Relaxed structures: F-43m AlP(110) on P63mc MgTe(11-20)

6 cells of AlP(110) on 2 of MgTe(11-20), with [1-10] along [0001]; the film is strained by −3.8% and −3.8% in the plane and +2.5% along its normal. The learned potential PET-MAD placed the film on the substrate, for up to three pairs of terminations. DFT then relaxed up to 6 Å on each side of the interface, with the rest of the substrate held and the rest of the film rigid, and the same atoms of each slab alone.

The interface (60 Al, 32 Mg, 60 P and 32 Te atoms), relaxed in r2SCAN+rVV10:
184
Lattice="7.4361 0 0 0 15.7768 0 0 0 50.4" pbc="T T F"
Te 4.574 1.471 7.066
Te 0.86 6.428 7.069
Te 4.574 9.36 7.066
Te 0.86 14.316 7.069
Mg 7.114 0.871 7.787
Mg 3.399 7.025 7.789
Mg 7.114 8.76 7.787
Mg 3.399 14.914 7.789
Mg 0.056 5.284 9.45
Mg 0.056 13.173 9.45
Te 0.951 2.617 9.523
Mg 3.771 2.609 9.452
Te 4.671 5.275 9.52
Te 0.951 10.505 9.523
Mg 3.771 10.497 9.452
Te 4.671 13.163 9.52
Mg 0.02 1.315 11.799
Te 4.665 1.315 11.799
Te 0.947 6.574 11.799
Mg 3.738 6.574 11.799
Mg 0.02 9.203 11.799
Te 4.665 9.203 11.799
Te 0.947 14.462 11.799
Mg 3.738 14.462 11.799
Te 0.947 2.63 14.076
Mg 3.738 2.63 14.076
Mg 0.02 5.259 14.076
Te 4.665 5.259 14.076
Te 0.947 10.518 14.076
Mg 3.738 10.518 14.076
Mg 0.02 13.147 14.076
Te 4.665 13.147 14.076
Mg 0.02 1.315 16.354
Te 4.665 1.315 16.354
Te 0.947 6.574 16.354
Mg 3.738 6.574 16.354
Mg 0.02 9.203 16.354
Te 4.665 9.203 16.354
Te 0.947 14.462 16.354
Mg 3.738 14.462 16.354
Mg 0.003 5.046 18.501
Te 0.988 10.712 18.49
Mg 3.708 2.699 18.601
Te 4.674 5.307 18.613
Te 4.695 13.061 18.589
Mg 3.76 10.431 18.673
Te 0.928 2.448 18.757
Mg 0.042 13.342 18.752
Mg 7.373 9.111 20.427
Te 1.053 6.642 20.488
Te 4.718 1.225 20.724
Mg 3.67 14.515 20.685
Mg 3.764 6.528 21.009
Te 4.702 9.224 21.045
Te 0.952 14.442 21.215
Mg 0.01 1.408 21.293
Te 4.998 4.587 22.553
Te 1.168 9.959 22.719
Mg 0.031 5.799 22.852
Mg 3.669 11.118 22.91
Mg 7.352 12.447 23.034
Te 4.85 13.609 23.011
Mg 3.707 2.172 23.126
Te 1.211 3.284 23.061
P 6.681 0.787 25.007
P 2.935 6.275 25.134
P 3.159 0.721 25.164
Al 4.865 5.043 25.223
P 6.868 6.198 25.264
Al 1.246 4.712 25.434
P 3.053 11.287 25.365
P 6.812 11.392 25.368
Al 4.962 15.061 25.354
Al 1.175 9.951 25.457
Al 1.146 15.536 25.642
Al 4.958 10.2 25.924
Al 6.716 1.956 27.106
P 4.931 3.463 27.097
Al 3.135 1.994 27.192
P 1.2 3.282 27.274
Al 3.015 7.168 27.255
Al 6.869 7.217 27.337
Al 3.096 12.542 27.341
P 1.233 13.931 27.329
P 4.937 8.507 27.433
P 1.231 8.636 27.37
Al 6.801 12.553 27.388
P 4.942 13.901 27.369
P 6.778 0.806 29.227
Al 4.927 4.572 29.224
P 3.086 0.792 29.253
Al 1.219 4.562 29.267
P 6.798 5.948 29.307
P 3.067 5.965 29.289
Al 1.221 9.895 29.323
Al 4.927 9.875 29.333
P 3.075 11.268 29.306
P 6.791 11.253 29.324
Al 1.21 15.203 29.325
Al 4.937 15.188 29.329
Al 3.072 1.991 31.282
Al 6.79 1.991 31.282
P 1.215 3.362 31.282
P 4.933 3.362 31.282
Al 3.072 7.25 31.282
Al 6.79 7.25 31.282
P 1.215 8.621 31.282
P 4.933 8.621 31.282
Al 3.072 12.509 31.282
Al 6.79 12.509 31.282
P 1.215 13.88 31.282
P 4.933 13.88 31.282
P 3.074 0.732 33.263
P 6.792 0.732 33.263
Al 1.213 4.621 33.263
Al 4.932 4.621 33.263
P 3.074 5.991 33.263
P 6.792 5.991 33.263
Al 1.213 9.88 33.263
Al 4.932 9.88 33.263
P 3.074 11.25 33.263
P 6.792 11.25 33.263
Al 1.213 15.139 33.263
Al 4.932 15.139 33.263
Al 3.072 1.991 35.243
Al 6.79 1.991 35.243
P 1.215 3.362 35.243
P 4.933 3.362 35.243
Al 3.072 7.25 35.243
Al 6.79 7.25 35.243
P 1.215 8.621 35.243
P 4.933 8.621 35.243
Al 3.072 12.509 35.243
Al 6.79 12.509 35.243
P 1.215 13.88 35.243
P 4.933 13.88 35.243
P 3.074 0.732 37.223
P 6.792 0.732 37.223
Al 1.213 4.621 37.223
Al 4.932 4.621 37.223
P 3.074 5.991 37.223
P 6.792 5.991 37.223
Al 1.213 9.88 37.223
Al 4.932 9.88 37.223
P 3.074 11.25 37.223
P 6.792 11.25 37.223
Al 1.213 15.139 37.223
Al 4.932 15.139 37.223
Al 3.075 2.017 39.169
Al 6.793 2.017 39.169
P 1.216 3.393 39.225
P 4.934 3.393 39.225
Al 3.075 7.276 39.169
Al 6.793 7.276 39.169
P 1.216 8.652 39.225
P 4.934 8.652 39.225
Al 3.075 12.535 39.169
Al 6.793 12.535 39.169
P 1.216 13.91 39.225
P 4.934 13.91 39.225
P 3.077 0.732 41.138
P 6.795 0.732 41.138
P 3.077 5.991 41.138
P 6.795 5.991 41.138
P 3.077 11.25 41.138
P 6.795 11.25 41.138
Al 1.219 4.615 41.272
Al 4.937 4.615 41.272
Al 1.219 9.874 41.272
Al 4.937 9.874 41.272
Al 1.219 15.133 41.272
Al 4.937 15.133 41.272
Al 3.073 2.404 42.731
Al 6.791 2.404 42.731
Al 3.073 7.662 42.731
Al 6.791 7.662 42.731
Al 3.073 12.921 42.731
Al 6.791 12.921 42.731
P 1.215 3.538 43.378
P 4.933 3.538 43.378
P 1.215 8.796 43.378
P 4.933 8.796 43.378
P 1.215 14.055 43.378
P 4.933 14.055 43.378

The strained slab of F-43m AlP(110) alone (60 Al and 60 P atoms), relaxed in r2SCAN+rVV10:
120
Lattice="7.4361 0 0 0 15.7768 0 0 0 32" pbc="T T F"
P 3.071 0.909 6.843
P 6.789 0.909 6.843
P 3.072 6.168 6.844
P 6.79 6.168 6.844
P 3.071 11.427 6.843
P 6.789 11.427 6.843
Al 1.213 5.014 7.482
Al 4.931 5.014 7.482
Al 1.212 10.273 7.482
Al 4.93 10.273 7.482
Al 1.212 15.532 7.482
Al 4.93 15.532 7.482
Al 3.072 1.969 8.955
Al 6.79 1.969 8.955
Al 3.072 7.228 8.955
Al 6.79 7.228 8.955
Al 3.072 12.487 8.955
Al 6.79 12.487 8.955
P 1.213 3.356 9.09
P 4.931 3.355 9.09
P 1.213 8.614 9.09
P 4.931 8.614 9.09
P 1.213 13.873 9.09
P 4.931 13.873 9.09
P 3.072 0.761 11.012
P 6.79 0.761 11.012
P 3.072 6.019 11.012
P 6.79 6.019 11.012
P 3.072 11.279 11.011
P 6.791 11.279 11.012
Al 1.213 4.633 11.069
Al 4.931 4.633 11.069
Al 1.213 9.892 11.069
Al 4.932 9.892 11.069
Al 1.213 15.15 11.069
Al 4.931 15.151 11.069
Al 3.071 1.986 13.028
Al 6.789 1.986 13.028
P 1.214 3.357 13.028
P 4.932 3.357 13.028
Al 3.071 7.245 13.028
Al 6.789 7.245 13.028
P 1.214 8.616 13.028
P 4.932 8.616 13.028
Al 3.071 12.504 13.028
Al 6.789 12.504 13.028
P 1.214 13.874 13.028
P 4.932 13.874 13.028
P 3.073 0.727 15.008
P 6.791 0.727 15.008
Al 1.212 4.616 15.008
Al 4.93 4.616 15.008
P 3.073 5.986 15.008
P 6.791 5.986 15.008
Al 1.212 9.875 15.008
Al 4.93 9.875 15.008
P 3.073 11.245 15.008
P 6.791 11.245 15.008
Al 1.212 15.134 15.008
Al 4.93 15.134 15.008
Al 3.071 1.986 16.988
Al 6.789 1.986 16.988
P 1.214 3.357 16.988
P 4.932 3.357 16.988
Al 3.071 7.245 16.988
Al 6.789 7.245 16.988
P 1.214 8.616 16.988
P 4.932 8.616 16.988
Al 3.071 12.504 16.988
Al 6.789 12.504 16.988
P 1.214 13.874 16.988
P 4.932 13.874 16.988
P 3.073 0.727 18.969
P 6.791 0.727 18.969
Al 1.212 4.616 18.969
Al 4.93 4.616 18.969
P 3.073 5.986 18.969
P 6.791 5.986 18.969
Al 1.212 9.875 18.969
Al 4.93 9.875 18.969
P 3.073 11.245 18.969
P 6.791 11.245 18.969
Al 1.212 15.134 18.969
Al 4.93 15.134 18.969
Al 3.073 2.012 20.914
Al 6.791 2.012 20.914
Al 3.073 7.271 20.914
Al 6.791 7.271 20.914
Al 3.073 12.53 20.914
Al 6.791 12.53 20.914
P 1.214 3.388 20.97
P 4.932 3.388 20.97
P 1.214 8.646 20.97
P 4.932 8.646 20.97
P 1.214 13.905 20.97
P 4.932 13.905 20.97
P 3.076 0.727 22.883
P 6.794 0.727 22.883
P 3.076 5.986 22.883
P 6.794 5.986 22.883
P 3.076 11.245 22.883
P 6.794 11.245 22.883
Al 1.217 4.61 23.018
Al 4.935 4.61 23.018
Al 1.217 9.869 23.018
Al 4.935 9.869 23.018
Al 1.217 15.128 23.018
Al 4.935 15.128 23.018
Al 3.072 2.398 24.476
Al 6.79 2.398 24.476
Al 3.072 7.657 24.476
Al 6.79 7.657 24.476
Al 3.072 12.916 24.476
Al 6.79 12.916 24.476
P 1.213 3.532 25.123
P 4.931 3.532 25.123
P 1.213 8.791 25.123
P 4.931 8.791 25.123
P 1.213 14.05 25.123
P 4.931 14.05 25.123
